Relaxed point defects in Sc2GeO5 (C2/c)

Each is one defect in a periodic cell, named by the atoms that it adds and removes. Nearby atoms may have rearranged, and its site needn't be the most stable one. Unless it was free, the lattice is the bulk crystal's, which may come from another functional.

O in place of one Ge atom (Ge11O61Sc24, charge +1, atomic moments summing to 0.9 μB), loosely relaxed in r2SCAN:
96
Lattice="-5.2448 0 8.6776 -6.9793 9.7997 -0.0896 -6.9793 -9.7997 -0.0896" pbc="T T T"
Sc -7.696 4.974 -0.064
Sc -6.31 8.095 -0.068
Sc -7.734 -1.432 0.048
O -7.501 -5.888 0.232
O -9.654 5.479 0.304
O -10.029 -3.809 0.41
O -3.126 -0.625 0.386
O -10.394 2.779 0.817
O -7.717 7.126 0.94
O -13.507 0.269 0.981
O -7.708 0.659 1.034
O -6.583 3.52 1.007
O -6.268 -5.922 1.069
Sc -9.654 -5.735 1.135
O -6.662 -2.892 1.108
O -2.382 1.992 1.058
O -9.51 -1.23 1.198
Sc -2.762 -2.537 1.264
Ge -10.538 -2.617 1.601
O -12.244 -2.205 1.599
Ge -3.43 0.647 1.578
Sc -9.691 0.764 1.551
O -5.144 1.08 1.613
O -10.632 3.758 1.74
O -11.264 -5.442 2.453
O -4.359 -2.012 2.579
Ge -13.087 0.661 2.645
Ge -5.991 3.926 2.6
Ge -6.024 -2.526 2.712
O -11.363 1.016 2.835
O -9.884 3.54 2.828
O -8.669 -5.46 2.924
Sc -13.896 -2.507 2.857
Sc -6.833 0.756 3.023
Sc -6.772 -5.794 3.106
O -2.819 0.081 3.135
O -7.063 5.233 3.145
O -10.089 -3.024 3.242
O -14.14 1.999 3.163
O -7.142 -1.328 3.324
O -8.951 6.996 3.253
O -8.845 0.627 3.489
O -6.03 -3.98 3.663
O -6.408 2.653 3.731
O -13.654 -0.587 3.753
Sc -8.86 4.991 4.232
Sc -8.887 -8.389 4.31
Sc -10.153 -4.958 4.254
Sc -10.287 8.105 4.285
Sc -8.941 -1.765 4.367
O -10.278 -7.066 4.694
O -12.815 -2.682 4.663
Sc -10.313 1.308 4.68
O -5.706 0.529 4.817
O -12.647 3.773 4.811
O -9.274 3.102 5.219
O -10.427 -0.74 5.306
O -10.217 5.999 5.29
O -12.002 -5.255 5.389
O -5.142 -2.036 5.397
O -9.069 -3.595 5.45
O -16.353 -0.226 5.451
O -12.268 1.156 5.477
Sc -5.208 2.458 5.498
Sc -12.47 -0.874 5.61
Sc -12.219 5.723 5.569
Ge -13.092 -3.957 5.826
O -14.951 2.228 5.943
Ge -13.221 2.561 5.942
Ge -6.188 -0.721 5.951
O -7.808 5.39 5.994
O -7.902 -1.105 6.064
O -13.855 5.484 6.734
O -6.942 2.216 6.839
Ge -8.635 2.681 6.834
O -14.028 -1.023 6.959
Ge -15.713 -0.558 7.066
O -11.321 -7.744 7.24
Ge -8.583 -3.984 7.178
O -9.772 1.339 7.163
O -12.546 -3.217 7.34
Sc -9.577 -0.775 7.337
Sc -9.439 5.825 7.341
O -9.784 -5.311 7.371
Sc -16.443 2.526 7.389
O -16.676 -1.926 7.588
O -5.698 -0.373 7.601
O -12.753 2.989 7.571
O -11.443 5.941 7.663
O -11.547 -0.45 7.768
O -9.601 -2.745 8.039
O -9.048 3.878 8.051
O -15.845 0.736 8.251
Sc -12.82 -8.258 8.44
Sc -11.258 -4.293 8.429
Sc -11.54 1.614 8.582

O in place of one Ge atom (Ge11O61Sc24, charge -1, atomic moments summing to 0.9 μB), loosely relaxed in r2SCAN:
96
Lattice="-5.2448 0 8.6776 -6.9793 9.7997 -0.0896 -6.9793 -9.7997 -0.0896" pbc="T T T"
Sc -6.399 8.03 0.037
Sc -6.121 -4.328 0.138
O -3.145 -0.62 0.327
O -9.457 5.637 0.283
O -10.129 -3.848 0.405
O -9.424 2.955 0.741
O -7.642 0.516 0.825
O -7.52 -5.619 0.871
O -13.354 0.259 0.891
O -2.364 2.001 0.98
O -6.548 3.37 0.968
Sc -9.567 -5.722 1.149
O -6.867 -2.615 1.135
O -9.622 -1.22 1.069
Sc -2.912 -2.476 1.307
Sc -9.607 0.811 1.347
O -7.91 7.671 1.275
Ge -3.435 0.677 1.475
O -5.141 1.062 1.515
O -10.31 3.705 1.543
Ge -10.553 -2.629 1.601
O -12.287 -2.342 1.665
O -5.376 -4.366 2.07
O -11.327 -5.476 2.481
O -4.464 -1.868 2.641
Ge -12.963 0.67 2.554
O -11.23 1.006 2.65
Ge -6.062 3.901 2.574
Ge -6.059 -2.699 2.719
O -9.95 3.674 2.821
Sc -6.822 -5.615 2.914
Sc -6.751 0.676 2.914
O -13.95 2.082 2.946
Sc -14.006 -2.499 2.964
O -2.818 0.298 3.089
O -7.202 5.187 3.05
O -8.849 -5.943 3.209
O -9.928 -3.175 3.158
O -8.708 0.904 3.198
O -7.058 -1.282 3.414
O -9.059 7.04 3.63
O -13.527 -0.566 3.676
O -6.336 2.583 3.702
Sc -8.827 -7.968 4.048
O -6.896 -3.69 4.022
Sc -10.359 8.457 4.235
Sc -10.326 -5.011 4.306
Sc -8.989 4.994 4.34
Sc -8.655 -2.21 4.418
Sc -10.15 1.204 4.481
O -12.613 3.862 4.575
O -12.792 -2.716 4.726
O -5.614 0.478 4.826
O -10.306 -7.026 5.075
O -10.222 -0.813 5.131
O -12.119 1.173 5.236
O -9.201 2.966 5.188
O -12.177 -5.293 5.385
O -5.006 -2.106 5.418
O -16.427 0.028 5.422
Sc -12.37 -0.851 5.513
O -9.3 -3.776 5.649
Sc -5.356 2.439 5.567
O -10.463 5.461 5.553
Sc -12.457 5.69 5.587
O -14.8 2.238 5.712
Ge -13.08 2.584 5.68
Ge -13.166 -3.944 5.933
Ge -6.127 -0.818 5.899
O -7.911 5.477 6.044
O -7.789 -1.366 6.119
O -14.051 5.018 6.678
O -14.076 -1.008 6.77
Ge -8.683 2.628 6.849
O -6.994 2.142 6.859
Ge -15.766 -0.533 6.966
Sc -9.565 -7.324 7.055
Sc -9.561 -0.904 7.221
O -9.708 1.218 7.219
O -11.465 -7.673 7.343
O -12.5 2.905 7.317
Ge -8.668 -4.147 7.36
Sc -9.638 5.769 7.401
O -12.597 -3.321 7.464
O -16.758 -1.904 7.49
O -11.551 -0.538 7.508
O -5.68 -0.448 7.565
O -9.832 -5.46 7.776
O -11.702 5.995 7.887
O -15.834 0.85 8.084
O -9.086 3.829 8.062
O -9.588 -2.774 8.151
Sc -12.861 -8.435 8.442
Sc -11.47 1.505 8.454
Sc -13.044 4.571 8.52
Sc -13.054 -1.424 8.574

O in place of one Ge atom (Ge11O61Sc24, charge -3, atomic moments summing to 0.9 μB), loosely relaxed in r2SCAN:
96
Lattice="-5.2448 0 8.6776 -6.9793 9.7997 -0.0896 -6.9793 -9.7997 -0.0896" pbc="T T T"
Sc -6.394 7.982 0.022
Sc -6.11 -4.295 0.146
O -9.3 2.816 0.155
O -9.504 5.579 0.294
O -10.124 -3.837 0.425
O -3.131 -0.691 0.42
O -7.522 -5.594 0.889
O -13.466 0.183 0.908
O -7.619 0.486 0.873
O -9.613 -1.19 1.05
O -2.359 1.986 1
O -10.407 2.929 0.984
O -6.609 3.364 1.032
Sc -9.561 -5.714 1.174
O -6.905 -2.586 1.153
Sc -9.63 0.912 1.239
O -7.887 7.558 1.246
Sc -2.902 -2.559 1.392
Ge -3.453 0.665 1.485
Ge -10.526 -2.594 1.604
O -5.153 1.079 1.599
O -12.268 -2.314 1.675
O -5.404 -4.328 2.066
O -11.318 -5.507 2.496
Ge -13.002 0.633 2.536
O -11.282 0.887 2.547
Ge -6.062 3.911 2.614
Ge -6.112 -2.662 2.741
O -4.517 -1.843 2.653
Sc -6.798 -5.604 2.913
Sc -6.864 0.725 2.942
O -13.939 2.085 2.929
Sc -13.993 -2.481 2.973
O -9.907 -3.201 3.146
O -2.834 0.321 3.112
O -8.783 1.171 3.119
O -10.021 3.854 3.068
O -7.141 5.231 3.104
O -8.829 -5.964 3.238
O -7.136 -1.249 3.455
O -9.089 7.085 3.533
O -13.582 -0.543 3.709
O -6.329 2.607 3.757
O -6.887 -3.693 4.042
Sc -10.314 2.155 3.956
Sc -8.802 -7.99 4.073
Sc -10.386 8.457 4.218
Sc -10.314 -5.034 4.324
Sc -9.017 4.988 4.268
Sc -8.714 -2.227 4.492
O -12.573 3.836 4.577
O -12.766 -2.68 4.72
O -5.645 0.495 4.848
O -10.276 -7.043 5.117
O -11.967 1.245 5.151
O -10.246 -1.121 5.295
O -12.173 -5.278 5.407
O -5.024 -2.1 5.413
O -16.409 -0.014 5.383
O -9.151 3.055 5.368
Sc -12.24 -0.792 5.48
O -9.264 -3.864 5.643
Sc -5.337 2.447 5.609
O -10.458 5.532 5.558
Sc -12.433 5.69 5.601
O -14.743 2.184 5.741
Ge -13.023 2.551 5.7
Ge -13.154 -3.897 5.931
Ge -6.146 -0.818 5.902
O -7.896 5.564 6.069
O -7.781 -1.402 6.181
O -14.041 5.013 6.683
O -14.051 -0.988 6.753
Ge -15.758 -0.591 6.922
O -6.967 2.111 6.895
Sc -16.507 2.475 7.027
Ge -8.664 2.572 6.966
Sc -9.576 -0.91 7.245
O -12.376 2.924 7.298
O -11.444 -7.673 7.385
Ge -8.671 -4.169 7.379
Sc -9.597 5.744 7.379
O -12.568 -3.285 7.466
O -16.752 -1.952 7.462
O -11.567 -0.457 7.521
O -9.617 1.191 7.508
O -5.654 -0.463 7.56
O -9.893 -5.442 7.732
O -11.695 5.97 7.887
O -15.948 0.754 8.045
O -9.613 -2.795 8.149
O -9.035 3.835 8.133
Sc -12.862 -8.46 8.452
Sc -11.457 1.505 8.519
Sc -13.072 4.556 8.526
Sc -13.057 -1.397 8.565

Sc in place of one O atom (Ge12O59Sc25, charge +1), loosely relaxed in r2SCAN:
96
Lattice="-5.2448 0 8.6776 -6.9793 9.7997 -0.0896 -6.9793 -9.7997 -0.0896" pbc="T T T"
Sc -7.677 -1.308 0.043
Sc -7.765 4.915 0.013
O -10.027 -3.791 0.326
O -2.895 -0.541 0.414
O -10.161 2.791 0.403
Sc -5.772 -3.703 0.453
O -7.307 -5.35 0.871
O -7.683 0.693 0.903
O -7.686 6.949 0.885
O -13.615 0.014 0.964
O -2.313 2.04 0.997
O -6.622 3.495 1
O -9.632 5.324 0.978
O -9.523 -1.162 1.139
Sc -9.569 -5.657 1.17
Sc -9.714 0.928 1.258
Sc -2.627 -2.462 1.387
Ge -10.464 -2.594 1.535
O -6.625 -2.28 1.468
Ge -10.885 4.07 1.511
O -12.205 -2.323 1.586
Ge -3.411 0.727 1.557
O -5.136 1.063 1.566
O -11.263 -5.541 2.43
Ge -13.032 0.583 2.539
O -11.387 1.158 2.482
Ge -6.003 3.896 2.581
O -4.318 -2.218 2.677
Sc -6.858 -5.802 2.904
Sc -6.957 0.799 2.937
Sc -13.71 -2.596 3.03
O -14.077 1.929 2.994
O -8.797 -5.923 3.144
O -9.961 -3.204 3.109
O -10.051 3.655 3.071
Ge -6.029 -2.341 3.164
O -2.911 0.211 3.162
O -8.894 1.029 3.24
O -7.041 5.18 3.184
O -8.796 7.136 3.27
O -6.517 -3.934 3.731
O -7.282 -1.166 3.652
O -13.379 -0.653 3.736
O -6.298 2.584 3.696
Sc -8.943 5.027 4.129
Sc -8.811 -8.306 4.238
Sc -10.335 1.973 4.169
Sc -10.306 -5.12 4.257
Sc -9.013 -2.014 4.448
Sc -10.207 7.978 4.36
O -12.683 3.75 4.662
O -12.763 -2.803 4.892
O -5.918 0.525 4.882
O -10.182 -7.178 5.143
O -5.31 -2.119 5.104
O -10.496 5.939 5.081
O -16.231 -0.288 5.313
O -11.991 1.193 5.284
O -12.021 -5.438 5.393
O -10.324 -0.964 5.389
Sc -5.204 2.312 5.444
O -9.138 3.224 5.371
O -9.306 -3.786 5.474
Sc -12.311 -0.878 5.604
Sc -12.404 5.602 5.561
Ge -6.332 -0.867 5.838
Ge -13.063 2.482 5.836
O -8.142 5.923 5.808
O -14.763 2.046 5.921
Ge -13.34 -3.977 6.151
O -7.914 -1.496 6.221
O -13.963 -1.086 6.922
Ge -15.667 -0.695 6.933
Ge -8.559 2.714 6.947
O -14.116 5.284 6.933
O -6.787 2.501 7.002
Ge -8.815 -4.045 7.134
Sc -9.537 -0.753 7.336
Sc -16.364 2.427 7.281
Sc -9.535 5.757 7.269
O -16.742 -2.009 7.408
O -5.626 -0.557 7.435
O -9.495 1.293 7.398
O -12.482 3.038 7.391
O -11.45 -7.612 7.538
Sc -12.163 -5.676 7.559
O -11.589 5.909 7.557
O -10.033 -5.279 7.686
O -12.081 -3.086 7.681
O -11.491 -0.327 7.675
O -16.021 0.59 8.068
O -9.045 3.906 8.133
O -9.3 -2.74 8.266
Sc -6.004 1.108 8.529
Sc -11.438 1.637 8.523
Sc -11.539 7.941 8.589

Sc in place of one O atom (Ge12O59Sc25, charge +3), loosely relaxed in r2SCAN:
96
Lattice="-5.2448 0 8.6776 -6.9793 9.7997 -0.0896 -6.9793 -9.7997 -0.0896" pbc="T T T"
Sc -6.159 -4.634 -0.061
Sc -7.768 -1.546 -0.059
Sc -7.757 4.675 -0.09
Sc -6.408 8.105 0.077
O -3.257 -0.519 0.259
O -10.124 -3.839 0.415
O -7.57 -5.758 0.748
O -9.559 5.417 0.679
O -7.671 0.48 0.829
O -13.345 0.3 0.878
O -2.368 2.021 0.938
O -6.617 -2.88 1.02
Sc -9.582 -5.735 1.067
Sc -2.924 -2.364 1.122
O -9.555 -1.269 1.113
Sc -9.712 0.786 1.3
O -6.951 3.37 1.279
O -7.979 7.689 1.283
Ge -3.476 0.764 1.433
O -5.185 1.159 1.403
O -9.724 2.864 1.465
Ge -10.598 -2.612 1.596
O -5.158 -5.13 1.709
O -12.306 -2.227 1.728
Ge -10.409 4.499 2.035
O -11.311 -5.464 2.392
Ge -6.072 -2.569 2.649
O -4.378 -2.072 2.62
Ge -12.954 0.619 2.559
Ge -6.011 4.039 2.642
Sc -6.821 -5.745 2.818
Sc -6.656 0.642 2.813
O -11.214 0.799 2.783
O -13.926 2.044 2.935
Sc -14.043 -2.41 2.997
Sc -8.405 3.005 3.025
O -8.846 -5.979 3.116
O -9.973 -3.207 3.128
O -2.932 0.36 3.061
O -7.16 -1.268 3.19
O -7.308 5.159 3.219
O -8.648 1.04 3.251
O -13.629 -0.521 3.73
O -6.415 2.612 3.671
O -6.693 -3.79 3.763
O -8.98 7.324 3.937
Sc -8.806 -7.97 4.003
Sc -10.298 -5.051 4.225
Sc -8.783 -2.103 4.299
Sc -10.437 8.644 4.29
Sc -9.084 5.43 4.545
Sc -10.239 1.073 4.634
O -12.637 3.848 4.563
O -12.854 -2.719 4.705
O -5.553 0.448 4.728
O -10.33 -7.05 4.983
O -9.166 3.105 4.978
O -10.314 -0.897 5.104
O -12.209 -5.299 5.228
O -9.193 -3.774 5.428
O -5.083 -2.067 5.39
O -12.164 1.155 5.375
Sc -12.511 5.721 5.427
Sc -12.491 -0.895 5.531
O -16.449 0.137 5.504
Sc -5.35 2.437 5.534
O -14.817 2.371 5.676
Ge -13.089 2.616 5.725
O -10.584 5.494 5.739
Ge -13.18 -3.977 5.89
O -7.838 -1.202 5.93
Ge -6.144 -0.744 5.913
O -7.913 5.459 6.192
Ge -8.696 2.708 6.701
O -9.763 1.261 6.849
O -7.026 2.183 6.777
O -13.94 5.353 6.825
Sc -9.577 -7.423 6.949
O -14.08 -1.07 6.86
Ge -15.764 -0.553 6.998
Ge -8.685 -4.134 7.091
Sc -9.53 -0.861 7.151
O -11.496 -7.542 7.312
O -12.484 -3.378 7.385
O -12.565 2.968 7.389
O -16.802 -1.872 7.53
O -9.732 -5.476 7.558
O -11.524 -0.578 7.551
O -5.73 -0.376 7.573
Sc -9.686 5.78 7.556
O -9.29 -2.755 8.015
O -9.193 3.757 8.019
O -15.81 0.864 8.088
Sc -11.566 1.394 8.323
O -11.59 5.999 8.276
Sc -12.854 -8.322 8.45

Sc in place of one O atom (Ge12O59Sc25, charge +5), loosely relaxed in r2SCAN:
96
Lattice="-5.2448 0 8.6776 -6.9793 9.7997 -0.0896 -6.9793 -9.7997 -0.0896" pbc="T T T"
Sc -7.718 -1.647 -0.084
Sc -6.32 8.188 -0.077
Sc -7.598 5.151 0.212
O -10.166 -3.889 0.362
O -3.198 -0.618 0.393
O -7.738 -5.957 0.755
O -7.672 0.413 0.774
O -2.491 1.997 0.813
O -13.464 0.318 0.923
Sc -9.735 -5.795 1.007
O -7.834 7.226 1.002
O -6.746 -3.084 1.056
O -9.511 -1.373 1.051
Ge -10.714 4.148 1.07
Sc -9.694 0.613 1.302
O -5.238 1.165 1.345
Sc -2.856 -2.377 1.432
Ge -3.535 0.754 1.43
O -9.872 2.687 1.433
O -7.011 3.585 1.413
Ge -10.565 -2.683 1.575
O -12.263 -2.203 1.622
O -5.336 -5.326 1.697
O -9.534 5.296 1.69
O -11.313 -5.505 2.381
Ge -12.964 0.654 2.58
Ge -6.2 -2.6 2.658
O -4.553 -1.966 2.656
Sc -6.677 0.599 2.768
O -11.221 0.709 2.802
Ge -5.999 4.087 2.837
Sc -13.908 -2.342 2.901
Sc -8.456 3.008 2.908
Sc -6.873 -5.708 3.021
O -13.899 2.078 3.026
O -9.949 -3.243 3.134
O -3.013 0.46 3.087
O -8.87 -6.043 3.161
O -7.296 -1.284 3.167
O -8.663 1.06 3.171
O -7.223 5.326 3.269
O -9.049 7.495 3.499
O -13.648 -0.494 3.745
O -6.499 2.581 3.683
O -6.725 -3.743 3.907
Sc -8.781 -8.004 4.063
Sc -10.29 -5.096 4.18
Sc -9.084 5.623 4.242
Sc -8.778 -2.16 4.369
Sc -3.564 -1.073 4.362
O -12.702 -2.662 4.605
Sc -10.22 1.069 4.619
O -5.563 0.432 4.695
O -12.708 3.93 4.726
O -12.319 -5.322 4.949
O -9.18 3.112 4.875
O -10.338 -7.061 5.071
O -10.235 -0.899 5.124
O -5.048 -2.01 5.516
Sc -12.409 -0.864 5.516
O -16.424 0.176 5.492
O -12.125 1.201 5.484
Sc -5.373 2.436 5.515
O -10.5 5.603 5.485
O -9.307 -3.881 5.573
Ge -13.168 -3.942 5.712
Sc -12.433 5.783 5.659
O -14.819 2.4 5.764
Ge -13.079 2.662 5.882
O -7.939 5.725 5.924
O -7.788 -1.336 6.043
Ge -6.148 -0.697 5.96
Ge -8.685 2.7 6.607
O -6.995 2.223 6.733
O -14.006 -1.081 6.827
O -9.683 1.223 6.84
Ge -15.679 -0.548 6.946
Sc -9.586 -7.493 6.958
O -13.91 5.432 7.123
Ge -8.638 -4.085 7.166
O -12.494 -3.565 7.291
Sc -9.457 -0.905 7.258
Sc -9.543 5.834 7.343
O -11.502 -7.017 7.447
O -16.731 -1.848 7.456
O -11.456 -0.695 7.549
O -5.608 -0.137 7.53
O -12.537 3.005 7.526
O -9.126 3.837 7.854
O -11.491 6.094 7.886
O -9.316 -5.576 8.025
O -15.846 0.817 8.093
Sc -11.585 1.342 8.235
O -9.193 -2.857 8.275
Sc -12.858 -8.085 8.521
Sc -11.65 -4.926 8.544

Sc in place of one O atom (Ge12O59Sc25, charge -1), loosely relaxed in r2SCAN:
96
Lattice="-5.2448 0 8.6776 -6.9793 9.7997 -0.0896 -6.9793 -9.7997 -0.0896" pbc="T T T"
Sc -7.807 -1.553 -0.034
Sc -6.419 8.092 -0.025
Sc -6.165 -4.603 0.069
Sc -7.845 4.593 0.103
O -10.053 -3.795 0.394
O -3.19 -0.598 0.357
O -7.454 -5.975 0.688
O -11.016 2.759 0.69
O -7.61 0.396 0.765
O -9.669 5.294 0.781
O -13.439 0.319 0.905
O -2.382 2.047 0.881
Sc -9.512 -5.705 1.134
O -9.551 -1.16 1.123
O -6.824 -2.928 1.15
O -8.416 2.953 1.246
O -7.905 7.497 1.17
Sc -2.894 -2.509 1.267
Sc -9.66 1.113 1.308
O -5.178 1.197 1.255
Ge -3.473 0.78 1.396
Ge -10.538 -2.544 1.556
O -12.287 -2.298 1.591
O -5.199 -4.802 1.933
Ge -10.516 4.028 1.96
Ge -5.924 4.072 2.134
O -11.159 -5.497 2.427
O -4.464 -1.97 2.592
Ge -12.953 0.618 2.562
Ge -6.09 -2.645 2.726
Sc -6.695 0.691 2.736
O -11.217 0.726 2.772
Sc -13.947 -2.529 2.917
Sc -6.712 -5.721 3.019
O -8.707 -5.846 3.144
O -9.98 -3.119 3.122
O -2.964 0.454 3.058
O -13.881 2.027 3.119
O -7.117 -1.265 3.234
Sc -8.3 3.127 3.219
O -7.241 5.146 3.197
O -8.595 0.984 3.32
O -6.238 2.662 3.405
O -9.041 7.334 3.606
O -13.537 -0.606 3.695
O -6.667 -3.75 3.979
Sc -8.8 -8.005 4.171
Sc -10.286 -5.017 4.215
Sc -8.779 -1.98 4.274
Sc -3.472 -1.15 4.283
Sc -9.04 5.481 4.418
Sc -10.224 1.275 4.528
O -12.759 -2.749 4.702
O -5.542 0.475 4.696
O -12.639 3.882 4.754
O -10.308 -6.996 4.863
O -10.256 -0.81 5.113
O -9.173 3.083 5.158
O -12.152 -5.291 5.344
O -9.202 -3.649 5.43
O -16.275 0.014 5.351
Sc -5.257 2.474 5.413
O -5.003 -2.017 5.455
Sc -12.358 -0.913 5.488
O -12.148 1.174 5.583
O -10.524 5.504 5.661
Sc -12.444 5.777 5.727
Ge -13.144 -3.966 5.921
Ge -6.102 -0.691 5.91
O -14.85 2.407 5.882
Ge -13.111 2.639 5.888
O -7.771 -1.24 5.97
O -7.909 5.608 6.121
O -13.998 -1.153 6.793
O -6.929 2.249 6.768
Ge -8.631 2.683 6.812
Ge -15.672 -0.608 6.907
O -14.044 5.19 6.941
O -9.652 1.221 7.022
Ge -8.741 -4.085 7.083
O -11.374 -7.685 7.184
Sc -9.433 -0.872 7.179
Sc -16.459 2.495 7.362
O -9.946 -5.301 7.455
O -12.522 -3.417 7.468
O -16.767 -1.882 7.452
O -11.454 -0.727 7.527
O -12.448 3.001 7.503
Sc -9.67 5.785 7.493
O -5.723 -0.313 7.576
O -11.704 6.045 7.926
O -15.67 0.723 8.04
O -9.245 -2.73 8.094
O -9.085 3.834 8.053
Sc -11.545 1.238 8.174
Sc -12.765 -8.146 8.455

Sc in place of one O atom (Ge12O59Sc25, charge +2, atomic moments summing to 0.8 μB), loosely relaxed in r2SCAN:
96
Lattice="-5.2448 0 8.6776 -6.9793 9.7997 -0.0896 -6.9793 -9.7997 -0.0896" pbc="T T T"
Sc -7.774 -1.538 -0.045
Sc -6.407 8.087 0.086
O -3.23 -0.544 0.275
O -10.117 -3.827 0.416
O -9.553 5.39 0.617
O -7.599 -5.742 0.724
O -7.685 0.488 0.836
O -13.351 0.286 0.881
O -2.374 2.009 0.947
O -6.589 -2.879 1.005
Sc -9.592 -5.736 1.062
Sc -2.928 -2.406 1.142
O -9.568 -1.256 1.12
O -6.88 3.362 1.226
Sc -9.716 0.809 1.332
O -7.982 7.669 1.286
Ge -3.476 0.741 1.443
O -5.183 1.138 1.404
O -9.721 2.88 1.486
O -5.17 -5.272 1.612
Ge -10.602 -2.609 1.599
O -12.31 -2.226 1.74
Ge -10.422 4.539 2.045
O -11.277 -5.453 2.403
Ge -6.071 -2.536 2.638
O -4.398 -1.977 2.603
Ge -12.968 0.609 2.564
Ge -5.984 4.047 2.607
Sc -6.809 -5.757 2.777
Sc -6.69 0.675 2.829
O -11.235 0.805 2.795
O -13.948 2.032 2.921
Sc -14.063 -2.422 3.013
Sc -8.36 3.02 3.003
O -8.836 -5.972 3.128
O -9.982 -3.188 3.14
O -2.923 0.365 3.075
O -7.184 -1.272 3.189
O -7.287 5.158 3.169
O -8.681 0.979 3.306
O -6.627 -3.818 3.706
O -13.64 -0.527 3.738
O -6.355 2.638 3.669
O -8.987 7.298 3.937
Sc -8.816 -7.955 4.002
Sc -10.28 -5.037 4.244
Sc -8.819 -2.038 4.302
Sc -10.415 8.624 4.288
O -12.639 3.82 4.538
Sc -9.123 5.33 4.473
Sc -10.238 1.114 4.635
O -12.859 -2.717 4.71
O -5.588 0.465 4.748
O -10.339 -7.046 4.988
O -9.181 3.066 5.021
O -10.334 -0.882 5.134
O -12.186 -5.281 5.276
O -9.16 -3.743 5.42
O -5.084 -2.067 5.375
O -12.181 1.148 5.391
Sc -12.493 5.707 5.377
Sc -12.486 -0.892 5.544
O -16.452 0.143 5.513
Sc -5.357 2.45 5.54
O -14.827 2.378 5.679
Ge -13.098 2.614 5.721
O -10.59 5.463 5.746
Ge -13.2 -3.971 5.895
O -7.844 -1.203 5.949
Ge -6.147 -0.75 5.915
O -7.929 5.453 6.159
Ge -8.702 2.694 6.73
O -7.028 2.172 6.796
O -13.908 5.377 6.8
O -14.083 -1.055 6.873
O -9.774 1.256 6.911
Sc -9.585 -7.418 6.953
Ge -15.765 -0.537 7.009
Ge -8.657 -4.12 7.089
Sc -9.538 -0.858 7.174
O -11.501 -7.535 7.33
O -12.514 -3.361 7.391
O -12.569 2.976 7.379
O -9.73 -5.461 7.498
O -16.8 -1.863 7.53
Sc -9.663 5.793 7.526
O -11.529 -0.578 7.572
O -5.721 -0.39 7.575
O -9.301 -2.761 8.021
O -9.179 3.771 8.036
O -15.815 0.876 8.102
Sc -11.572 1.41 8.343
O -11.557 6.003 8.299
Sc -12.862 -8.339 8.453
Sc -11.404 -4.645 8.589
Sc -12.979 4.682 8.575

Sc in place of one O atom (Ge12O59Sc25, charge +4, atomic moments summing to 0.7 μB), loosely relaxed in r2SCAN:
96
Lattice="-5.2448 0 8.6776 -6.9793 9.7997 -0.0896 -6.9793 -9.7997 -0.0896" pbc="T T T"
Sc -6.192 -4.633 -0.079
Sc -7.76 -1.552 -0.061
Sc -6.388 8.128 0.068
O -3.259 -0.495 0.25
O -10.115 -3.838 0.4
O -7.585 -5.715 0.79
O -7.676 0.47 0.826
O -9.47 5.447 0.817
O -13.333 0.318 0.874
O -2.365 2.032 0.918
O -6.605 -2.889 1.01
Sc -9.601 -5.733 1.062
Sc -2.906 -2.308 1.141
O -9.548 -1.293 1.124
Sc -9.713 0.717 1.311
O -6.981 3.365 1.291
O -7.962 7.726 1.268
Ge -3.48 0.789 1.425
O -5.19 1.177 1.385
O -9.742 2.835 1.508
Ge -10.602 -2.635 1.596
O -5.197 -5.119 1.743
O -12.303 -2.229 1.721
Ge -10.477 4.413 1.839
O -11.334 -5.436 2.373
Ge -6.081 -2.579 2.648
O -4.384 -2.094 2.626
Ge -12.961 0.629 2.561
Ge -6.025 4.039 2.639
Sc -6.629 0.623 2.806
O -11.218 0.799 2.787
Sc -6.891 -5.746 2.851
Sc -14.04 -2.399 2.98
O -13.941 2.043 2.956
O -8.887 -6.01 3.12
O -9.963 -3.228 3.121
O -2.949 0.36 3.051
Sc -8.366 2.958 3.071
O -7.166 -1.273 3.177
O -7.34 5.138 3.231
O -8.637 1.02 3.26
O -13.633 -0.521 3.725
O -6.399 2.599 3.667
O -6.716 -3.787 3.772
O -8.991 7.32 3.896
Sc -8.818 -8 4.035
Sc -10.323 -5.061 4.21
Sc -8.784 -2.107 4.287
Sc -10.445 8.641 4.286
Sc -10.25 1.056 4.638
O -12.64 3.853 4.563
Sc -9.042 5.453 4.577
O -12.845 -2.721 4.68
O -5.551 0.44 4.723
O -10.332 -7.047 5.015
O -9.165 3.131 4.96
O -10.315 -0.907 5.099
O -12.229 -5.31 5.21
O -9.23 -3.788 5.424
O -5.082 -2.073 5.386
O -12.17 1.151 5.386
Sc -12.515 5.724 5.434
Sc -12.492 -0.9 5.523
O -16.434 0.141 5.491
Sc -5.348 2.428 5.546
O -14.821 2.392 5.694
Ge -13.09 2.618 5.725
O -10.579 5.496 5.72
Ge -13.168 -3.969 5.87
O -7.836 -1.231 5.929
Ge -6.148 -0.753 5.905
O -7.907 5.512 6.201
Ge -8.703 2.703 6.697
O -9.766 1.258 6.828
O -7.034 2.176 6.761
O -14.071 -1.07 6.86
O -13.94 5.379 6.861
Sc -9.58 -7.412 6.972
Ge -15.751 -0.543 6.988
Ge -8.691 -4.123 7.064
Sc -9.523 -0.871 7.151
O -11.508 -7.471 7.347
O -12.461 -3.379 7.362
O -12.545 2.981 7.383
O -16.794 -1.859 7.515
Sc -9.675 5.797 7.548
O -11.514 -0.591 7.551
O -5.713 -0.361 7.556
O -9.662 -5.475 7.663
O -9.246 -2.764 8.043
O -9.193 3.767 8.002
O -15.803 0.864 8.097
Sc -11.575 1.378 8.306
O -11.568 6.011 8.276
Sc -12.86 -8.332 8.443
Sc -12.949 4.68 8.574
